Relaxed surfaces of TiLi5P3 (Imm2)

Miller indices refer to the conventional cell with roughly a = 4.1 Å, b = 12.7 Å, c = 5.9 Å. A slab's termination, or an adsorbate's site, needn't be the most stable one. Unless it was free, the lattice is the bulk crystal's, which may come from another functional.

A (010) slab (15 Li, 9 P and 3 Ti atoms), relaxed in r2SCAN:
27
Lattice="4.1191 0 0 0 5.9326 0 0 0 31.4638" pbc="T T F"
Li 0 2.89 7.375
P 2.06 1.569 7.67
Li 0 0.229 7.779
P 0 4.278 9.515
Ti 2.06 2.906 9.553
Li 2.06 5.908 9.618
P 2.06 1.612 11.501
Li 0 0.101 11.596
Li 0 3.041 11.766
Li 2.06 0.065 13.523
Li 2.06 3.055 13.709
P 0 4.577 13.805
P 2.06 1.323 15.732
Li 0 2.96 15.732
Ti 0 5.888 15.732
P 0 4.577 17.658
Li 2.06 3.055 17.754
Li 2.06 0.065 17.94
Li 0 3.041 19.698
Li 0 0.101 19.868
P 2.06 1.612 19.963
Li 2.06 5.908 21.846
Ti 2.06 2.906 21.911
P 0 4.278 21.949
Li 0 0.229 23.685
P 2.06 1.569 23.794
Li 0 2.89 24.088

A (101) slab (20 Li, 12 P and 4 Ti atoms), relaxed in r2SCAN with the first 18 atoms held:
36
Lattice="7.1502 0 0 -3.5025 6.2336 0 0 0 26.5981" pbc="T T F"
Li 3.609 6.167 10.734
Li 3.662 1.881 10.776
Li -0.154 4.114 10.776
P 1.233 2.107 11.493
P 4.599 4.048 11.656
P 1.276 5.993 11.656
Ti 2.394 4.091 12.404
Li 5.92 1.899 12.481
Li -1.244 6.091 12.481
Li 1.148 1.961 14.117
Li 4.849 3.909 14.16
Li 1.033 6.142 14.16
P 2.419 4.134 14.876
P 5.965 1.787 15.04
P -1.364 6.076 15.04
Ti 3.581 6.119 15.787
Li 3.445 1.885 15.865
Li -0.044 3.927 15.865
Li 5.791 2.009 7.424
Li 2.471 4.223 7.402
Li -1.085 6.032 7.424
P 0.054 0.093 8.235
P 3.408 1.99 8.211
P 0.065 3.946 8.211
Ti 1.19 2.033 8.966
Li 4.714 4.067 9.073
Li 1.236 6.102 9.073
Li 5.699 1.94 17.514
Li 2.33 3.982 17.465
Li -1.1 5.918 17.514
P 3.573 6.106 18.279
P 3.33 1.876 18.533
P 0.004 3.823 18.533
Ti 1.079 1.844 18.982
Li 4.68 3.943 19.151
Li 1.145 6.011 19.151
